Relaxed structures from a DFT study of the Si vacancy at the 30° Shockley partial in Si (Fd-3m)

They can include metastable forms and reference structures, such as a clean host or a free molecule. Learned potentials proposed many of the starting structures, and made any amorphous part.

The defect in the perfect supercell (Si575), relaxed in r2SCAN:
575
Lattice="20.0042 -18.8602 0 20.0042 18.8602 0 0 0 15.3993" pbc="T T T"
Si 20.011 -16.494 0.006
Si 22.233 -15.709 0
Si 15.561 -13.353 0.007
Si 17.784 -12.568 0.001
Si 11.111 -10.217 0.005
Si 13.334 -9.43 0.002
Si 13.336 -7.072 0
Si 8.886 -6.288 0.004
Si 8.89 -3.93 0.002
Si 35.578 -3.91 0.04
Si 31.147 -3.151 0.019
Si 4.447 -3.143 0.009
Si 4.447 -0.785 0.004
Si 31.135 -0.792 0.01
Si 37.795 -0.772 0.021
Si 0.008 0.009 0.013
Si 26.683 -0.008 -0.001
Si 33.346 0.021 0.03
Si 26.677 2.35 0.002
Si 33.342 2.373 0.019
Si 28.901 3.131 0.005
Si 35.567 3.152 0.012
Si 28.896 5.491 0.006
Si 24.447 6.284 0.003
Si 31.117 6.285 0.007
Si 24.443 8.642 0.005
Si 26.669 9.423 0.007
Si 13.387 11.825 -0.001
Si 19.99 11.793 0.021
Si 26.666 11.783 0.008
Si 22.217 12.574 0.014
Si 22.228 14.932 0.016
Si 17.793 15.732 0.033
Si 15.601 12.591 0.089
Si 18.897 -15.711 1.931
Si 18.897 -13.353 1.926
Si 25.566 -13.356 1.913
Si 14.448 -12.57 1.931
Si 21.121 -12.568 1.919
Si 14.447 -10.213 1.927
Si 21.124 -10.21 1.915
Si 27.794 -10.212 1.898
Si 16.671 -9.426 1.922
Si 23.35 -9.426 1.907
Si 9.996 -7.075 1.931
Si 16.676 -7.069 1.92
Si 23.377 -7.069 1.898
Si 30.035 -7.07 1.891
Si 12.221 -6.287 1.926
Si 18.901 -6.281 1.916
Si 25.616 -6.289 1.881
Si 32.248 -6.272 1.921
Si 5.555 -3.932 1.934
Si 12.225 -3.928 1.921
Si 18.9 -3.923 1.916
Si 25.582 -3.934 1.913
Si 27.807 -3.157 1.914
Si 7.778 -3.145 1.927
Si 14.449 -3.14 1.917
Si 21.125 -3.14 1.917
Si 1.116 -0.782 1.937
Si 7.779 -0.786 1.923
Si 14.448 -0.78 1.911
Si 21.12 -0.781 1.918
Si 27.797 -0.797 1.923
Si 3.338 0.003 1.93
Si 10.002 0.001 1.917
Si 16.666 0.019 1.903
Si 23.346 -0.002 1.922
Si 30.018 -0.011 1.937
Si 36.68 0.009 1.945
Si 30.012 2.348 1.935
Si 3.338 2.36 1.925
Si 10.003 2.359 1.911
Si 16.66 2.384 1.889
Si 23.34 2.357 1.924
Si 36.678 2.365 1.937
Si 5.56 3.146 1.918
Si 12.224 3.149 1.905
Si 25.565 3.137 1.929
Si 32.23 3.148 1.942
Si 18.888 3.153 1.912
Si 12.225 5.507 1.894
Si 18.881 5.511 1.911
Si 25.559 5.496 1.93
Si 32.228 5.504 1.936
Si 7.784 6.29 1.905
Si 14.444 6.302 1.889
Si 21.107 6.291 1.921
Si 27.785 6.274 1.935
Si 21.1 8.648 1.922
Si 27.78 8.635 1.933
Si 14.447 8.658 1.864
Si 10.013 9.433 1.887
Si 16.669 9.438 1.926
Si 23.327 9.428 1.928
Si 30.002 9.427 1.931
Si 23.329 11.786 1.94
Si 25.554 12.57 1.934
Si 21.121 15.721 1.943
Si 32.245 -3.923 1.953
Si 34.464 -3.132 1.961
Si 34.459 -0.776 1.95
Si 16.695 11.793 1.996
Si 18.907 12.58 1.963
Si 18.9 14.937 1.954
Si 22.227 -15.716 3.85
Si 22.228 -13.358 3.844
Si 24.45 -12.573 3.837
Si 17.784 -10.212 3.846
Si 24.453 -10.216 3.833
Si 20.008 -9.426 3.839
Si 26.676 -9.433 3.823
Si 13.337 -7.071 3.85
Si 20.023 -7.068 3.836
Si 26.686 -7.076 3.828
Si 15.562 -6.284 3.845
Si 22.254 -6.285 3.829
Si 28.907 -6.292 3.817
Si 15.562 -3.925 3.842
Si 22.241 -3.928 3.841
Si 28.907 -3.937 3.848
Si 11.112 -3.145 3.847
Si 17.784 -3.132 3.838
Si 24.468 -3.15 3.843
Si 11.113 -0.788 3.842
Si 17.779 -0.771 3.833
Si 24.461 -0.791 3.847
Si 6.668 -0.002 3.848
Si 13.335 0 3.837
Si 20.006 0.008 3.842
Si 6.668 2.355 3.843
Si 13.335 2.357 3.829
Si 19.999 2.367 3.842
Si 8.89 3.141 3.836
Si 15.557 3.144 3.825
Si 22.224 3.146 3.847
Si 8.89 5.498 3.829
Si 15.558 5.498 3.812
Si 22.217 5.505 3.85
Si 11.112 6.284 3.82
Si 17.777 6.289 3.843
Si 11.113 8.64 3.812
Si 17.778 8.646 3.849
Si 13.335 9.427 3.793
Si 13.345 11.781 3.848
Si 20.005 -16.501 3.856
Si 15.56 -13.357 3.856
Si 17.783 -12.57 3.85
Si 11.111 -10.217 3.857
Si 13.335 -9.43 3.853
Si 8.88 -6.29 3.857
Si 8.888 -3.932 3.853
Si 35.567 -3.928 3.885
Si 31.128 -3.151 3.879
Si 4.444 -3.146 3.86
Si 4.445 -0.788 3.855
Si 31.126 -0.796 3.869
Si 37.788 -0.784 3.869
Si 0.001 0.001 3.862
Si 26.687 -0.013 3.852
Si 33.345 -0.001 3.874
Si 26.678 2.346 3.854
Si 33.343 2.357 3.865
Si 28.905 3.12 3.868
Si 35.565 3.145 3.862
Si 28.898 5.484 3.862
Si 24.443 6.285 3.854
Si 31.116 6.284 3.861
Si 24.437 8.643 3.857
Si 19.999 9.431 3.856
Si 26.663 9.424 3.857
Si 20.005 11.787 3.886
Si 26.657 11.783 3.864
Si 15.561 12.576 3.904
Si 22.224 12.572 3.873
Si 22.226 14.93 3.869
Si 17.784 15.719 3.877
Si 27.778 -10.225 5.747
Si 30.006 -7.089 5.743
Si 12.221 5.492 5.744
Si 14.445 6.271 5.735
Si 14.449 8.619 5.702
Si 9.996 9.415 5.737
Si 18.891 -15.718 5.781
Si 18.892 -13.36 5.775
Si 25.556 -13.365 5.762
Si 14.447 -12.575 5.781
Si 21.114 -12.573 5.769
Si 14.448 -10.216 5.777
Si 21.113 -10.215 5.764
Si 16.672 -9.428 5.772
Si 23.335 -9.431 5.756
Si 9.998 -7.074 5.779
Si 16.679 -7.069 5.769
Si 23.35 -7.073 5.762
Si 12.223 -6.287 5.775
Si 18.906 -6.281 5.763
Si 25.576 -6.292 5.76
Si 32.222 -6.308 5.774
Si 32.237 -3.956 5.805
Si 5.55 -3.935 5.786
Si 12.225 -3.929 5.772
Si 18.899 -3.921 5.764
Si 25.577 -3.936 5.773
Si 27.805 -3.159 5.782
Si 34.453 -3.154 5.811
Si 7.775 -3.149 5.778
Si 14.449 -3.142 5.768
Si 21.125 -3.142 5.766
Si 1.108 -0.79 5.787
Si 7.776 -0.791 5.773
Si 14.448 -0.784 5.763
Si 21.119 -0.783 5.767
Si 27.796 -0.802 5.782
Si 34.452 -0.796 5.799
Si 3.33 -0.004 5.78
Si 9.999 -0.006 5.767
Si 16.67 0.007 5.763
Si 23.345 -0.003 5.771
Si 30.029 -0.049 5.814
Si 36.673 -0.004 5.793
Si 30.018 2.323 5.799
Si 3.331 2.353 5.774
Si 9.999 2.351 5.761
Si 16.667 2.366 5.758
Si 23.338 2.356 5.772
Si 36.673 2.354 5.786
Si 5.553 3.138 5.768
Si 12.222 3.136 5.754
Si 25.563 3.136 5.777
Si 32.231 3.134 5.792
Si 18.889 3.153 5.771
Si 18.882 5.512 5.777
Si 25.558 5.495 5.778
Si 32.229 5.495 5.785
Si 7.774 6.279 5.753
Si 21.107 6.291 5.779
Si 27.782 6.278 5.782
Si 21.1 8.65 5.788
Si 27.779 8.638 5.781
Si 16.661 9.428 5.773
Si 23.325 9.429 5.787
Si 30.002 9.428 5.78
Si 16.656 11.783 5.834
Si 23.309 11.786 5.81
Si 18.876 12.57 5.81
Si 25.54 12.568 5.795
Si 18.886 14.927 5.803
Si 21.109 15.713 5.793
Si 13.333 9.385 7.61
Si 20 -16.508 7.706
Si 22.222 -15.722 7.7
Si 15.558 -13.365 7.706
Si 22.222 -13.364 7.694
Si 17.78 -12.575 7.701
Si 24.443 -12.58 7.687
Si 11.112 -10.218 7.704
Si 17.783 -10.216 7.697
Si 24.437 -10.222 7.68
Si 13.335 -9.43 7.701
Si 20.006 -9.428 7.692
Si 26.655 -9.441 7.668
Si 13.339 -7.072 7.698
Si 20.014 -7.069 7.692
Si 26.685 -7.086 7.686
Si 8.886 -6.289 7.705
Si 15.564 -6.285 7.694
Si 22.241 -6.286 7.691
Si 28.913 -6.311 7.676
Si 28.918 -3.959 7.709
Si 8.889 -3.932 7.702
Si 15.562 -3.926 7.693
Si 22.236 -3.929 7.693
Si 35.551 -3.949 7.74
Si 4.435 -3.152 7.711
Si 11.113 -3.145 7.697
Si 17.786 -3.138 7.691
Si 24.462 -3.148 7.696
Si 31.145 -0.872 7.749
Si 4.438 -0.794 7.705
Si 11.113 -0.787 7.693
Si 17.782 -0.779 7.69
Si 24.457 -0.79 7.697
Si 37.779 -0.796 7.718
Si 6.662 -0.008 7.698
Si 13.336 -0.001 7.688
Si 20.007 0.003 7.693
Si 26.682 -0.01 7.704
Si 33.342 -0.022 7.728
Si 6.662 2.349 7.692
Si 26.676 2.348 7.703
Si 33.34 2.341 7.716
Si 13.334 2.356 7.681
Si 20.002 2.362 7.694
Si 8.885 3.133 7.685
Si 22.226 3.144 7.698
Si 28.9 3.13 7.71
Si 35.561 3.135 7.712
Si 15.553 3.151 7.684
Si 8.881 5.488 7.677
Si 15.548 5.511 7.677
Si 22.221 5.502 7.702
Si 28.896 5.491 7.706
Si 11.103 6.271 7.665
Si 17.766 6.304 7.703
Si 24.446 6.283 7.704
Si 31.117 6.284 7.707
Si 11.101 8.624 7.658
Si 24.442 8.641 7.709
Si 17.752 8.666 7.717
Si 19.978 9.436 7.715
Si 26.667 9.425 7.707
Si 13.317 11.728 7.696
Si 26.666 11.783 7.711
Si 22.172 12.569 7.74
Si 22.212 14.925 7.721
Si 17.767 15.706 7.728
Si 19.997 18.853 7.712
Si 31.169 -3.267 7.789
Si 19.924 11.791 7.769
Si 15.52 12.552 7.763
Si 18.887 -15.723 9.63
Si 18.891 -13.363 9.626
Si 25.548 -13.375 9.612
Si 14.447 -12.574 9.629
Si 21.114 -12.575 9.62
Si 14.448 -10.215 9.626
Si 21.117 -10.216 9.617
Si 27.741 -10.247 9.588
Si 29.948 -9.477 9.57
Si 16.671 -9.428 9.622
Si 23.341 -9.431 9.612
Si 10.001 -7.074 9.628
Si 16.675 -7.07 9.62
Si 23.358 -7.073 9.617
Si 30.021 -7.133 9.596
Si 12.225 -6.287 9.624
Si 18.9 -6.283 9.618
Si 25.589 -6.293 9.618
Si 5.552 -3.933 9.633
Si 12.226 -3.929 9.622
Si 18.898 -3.925 9.617
Si 25.578 -3.935 9.621
Si 27.805 -3.16 9.629
Si 7.776 -3.147 9.627
Si 14.45 -3.141 9.618
Si 21.123 -3.142 9.618
Si 1.1 -0.796 9.637
Si 7.777 -0.79 9.623
Si 14.448 -0.783 9.615
Si 21.119 -0.784 9.618
Si 27.796 -0.801 9.628
Si 3.324 -0.01 9.63
Si 9.999 -0.004 9.617
Si 16.669 0.01 9.615
Si 23.344 -0.002 9.622
Si 30.022 -0.026 9.639
Si 36.664 -0.019 9.644
Si 3.326 2.347 9.624
Si 30.014 2.338 9.633
Si 36.669 2.344 9.636
Si 9.997 2.353 9.611
Si 16.665 2.37 9.612
Si 23.339 2.356 9.623
Si 5.548 3.131 9.618
Si 12.22 3.136 9.604
Si 25.564 3.138 9.627
Si 32.231 3.14 9.635
Si 18.889 3.152 9.619
Si 12.214 5.491 9.591
Si 18.883 5.51 9.623
Si 25.56 5.496 9.629
Si 32.229 5.498 9.631
Si 7.763 6.264 9.601
Si 14.423 6.293 9.599
Si 21.107 6.29 9.626
Si 27.784 6.279 9.631
Si 21.1 8.649 9.633
Si 27.781 8.638 9.631
Si 14.402 8.655 9.567
Si 23.326 9.428 9.633
Si 30.004 9.428 9.629
Si 16.613 9.456 9.641
Si 23.321 11.786 9.642
Si 25.549 12.569 9.634
Si 21.096 15.704 9.645
Si 32.293 -4.173 9.737
Si 34.442 -3.193 9.678
Si 34.442 -0.822 9.652
Si 18.752 12.567 9.71
Si 18.864 14.92 9.659
Si 32.32 -6.658 9.774
Si 16.449 11.809 9.803
Si 13.196 9.723 11.284
Si 22.225 -15.718 11.549
Si 22.227 -13.359 11.545
Si 24.451 -12.574 11.539
Si 17.783 -10.213 11.547
Si 24.453 -10.216 11.537
Si 20.007 -9.427 11.543
Si 26.677 -9.434 11.528
Si 13.338 -7.072 11.549
Si 20.015 -7.069 11.542
Si 26.717 -7.079 11.54
Si 15.562 -6.285 11.546
Si 22.242 -6.286 11.54
Si 28.959 -6.309 11.529
Si 28.927 -3.951 11.548
Si 15.562 -3.926 11.543
Si 22.237 -3.928 11.542
Si 11.113 -3.143 11.547
Si 17.785 -3.138 11.542
Si 24.463 -3.147 11.544
Si 11.114 -0.784 11.543
Si 17.782 -0.778 11.54
Si 24.457 -0.79 11.546
Si 6.667 0 11.548
Si 13.336 0.004 11.539
Si 20.006 0.004 11.543
Si 26.682 -0.009 11.55
Si 6.668 2.358 11.543
Si 13.334 2.363 11.533
Si 20.002 2.363 11.543
Si 8.892 3.148 11.535
Si 22.227 3.144 11.547
Si 15.55 3.164 11.535
Si 8.891 5.508 11.525
Si 15.541 5.529 11.524
Si 22.222 5.502 11.55
Si 11.117 6.294 11.508
Si 17.767 6.305 11.543
Si 11.103 8.657 11.473
Si 17.752 8.664 11.549
Si 20.002 -16.504 11.556
Si 15.56 -13.358 11.554
Si 17.782 -12.571 11.55
Si 11.112 -10.218 11.554
Si 13.336 -9.43 11.551
Si 8.886 -6.289 11.553
Si 8.89 -3.931 11.551
Si 35.546 -3.924 11.624
Si 31.161 -3.194 11.566
Si 4.441 -3.146 11.558
Si 4.444 -0.788 11.554
Si 31.139 -0.824 11.555
Si 37.778 -0.789 11.572
Si 33.346 -0.002 11.568
Si 26.677 2.349 11.552
Si 33.342 2.356 11.56
Si 28.901 3.13 11.556
Si 35.565 3.144 11.559
Si 28.897 5.491 11.555
Si 24.447 6.284 11.553
Si 31.118 6.284 11.556
Si 24.443 8.642 11.556
Si 19.981 9.436 11.555
Si 26.667 9.426 11.555
Si 19.97 11.793 11.573
Si 26.666 11.784 11.557
Si 22.204 12.573 11.563
Si 22.22 14.93 11.564
Si 17.775 15.711 11.588
Si 19.999 18.857 11.562
Si 15.227 12.608 11.816
Si 32.616 -6.247 13.319
Si 14.355 8.84 13.296
Si 27.816 -10.194 13.445
Si 30.262 -7.05 13.357
Si 12.224 5.528 13.438
Si 14.406 6.418 13.388
Si 10.047 9.457 13.419
Si 18.9 -15.706 13.481
Si 18.898 -13.35 13.476
Si 25.573 -13.348 13.462
Si 14.448 -12.573 13.479
Si 21.121 -12.567 13.47
Si 14.448 -10.215 13.476
Si 21.121 -10.21 13.467
Si 16.671 -9.428 13.472
Si 23.345 -9.427 13.462
Si 10 -7.074 13.478
Si 16.675 -7.07 13.47
Si 23.361 -7.07 13.463
Si 12.224 -6.286 13.474
Si 18.9 -6.283 13.467
Si 25.592 -6.291 13.456
Si 5.555 -3.931 13.482
Si 12.226 -3.928 13.471
Si 18.898 -3.925 13.466
Si 25.581 -3.934 13.466
Si 32.292 -3.921 13.499
Si 27.808 -3.156 13.466
Si 7.779 -3.143 13.476
Si 14.449 -3.14 13.468
Si 21.123 -3.141 13.467
Si 34.476 -3.071 13.527
Si 1.114 -0.779 13.486
Si 7.781 -0.784 13.472
Si 14.448 -0.782 13.464
Si 21.12 -0.783 13.467
Si 27.797 -0.798 13.474
Si 34.467 -0.734 13.509
Si 3.337 0.005 13.479
Si 10.004 0.007 13.466
Si 16.669 0.011 13.463
Si 23.345 -0.002 13.47
Si 30.023 -0.023 13.477
Si 36.689 0.024 13.496
Si 30.015 2.34 13.479
Si 3.339 2.364 13.474
Si 10.005 2.367 13.46
Si 16.664 2.372 13.456
Si 23.34 2.356 13.472
Si 36.683 2.375 13.486
Si 25.564 3.138 13.476
Si 32.232 3.142 13.485
Si 5.563 3.152 13.468
Si 12.227 3.163 13.453
Si 18.889 3.153 13.466
Si 18.882 5.512 13.465
Si 25.56 5.496 13.478
Si 32.229 5.5 13.481
Si 7.795 6.304 13.454
Si 21.108 6.291 13.473
Si 27.784 6.279 13.48
Si 21.102 8.649 13.476
Si 27.781 8.639 13.48
Si 23.328 9.429 13.48
Si 30.004 9.428 13.479
Si 16.626 9.473 13.457
Si 16.642 11.826 13.53
Si 23.324 11.787 13.485
Si 18.877 12.593 13.498
Si 25.552 12.57 13.482
Si 18.898 14.944 13.506
Si 21.121 15.724 13.492
Si 26.765 -7.068 15.346
Si 29.032 -6.293 15.305
Si 15.527 5.573 15.329
Si 13.344 9.472 15.334
Si 22.235 -13.351 15.394
Si 24.46 -12.565 15.387
Si 17.785 -10.211 15.397
Si 24.467 -10.207 15.381
Si 20.008 -9.425 15.392
Si 26.696 -9.423 15.369
Si 20.016 -7.067 15.391
Si 15.561 -6.284 15.395
Si 22.243 -6.284 15.386
Si 15.562 -3.926 15.393
Si 22.239 -3.927 15.391
Si 28.932 -3.94 15.386
Si 11.114 -3.141 15.396
Si 17.785 -3.138 15.391
Si 24.464 -3.146 15.39
Si 11.115 -0.782 15.391
Si 17.783 -0.779 15.386
Si 24.458 -0.789 15.395
Si 6.67 0.002 15.397
Si 13.337 0.009 15.386
Si 20.007 0.005 15.391
Si 6.672 2.361 15.392
Si 13.335 2.371 15.377
Si 20.003 2.363 15.39
Si 22.228 3.144 15.397
Si 8.894 3.15 15.385
Si 15.543 3.194 15.358
Si 8.898 5.509 15.379
Si 22.222 5.502 15.398
Si 11.119 6.303 15.369
Si 17.766 6.307 15.383
Si 11.129 8.662 15.357
Si 17.75 8.663 15.381
Si 19.982 9.437 15.395
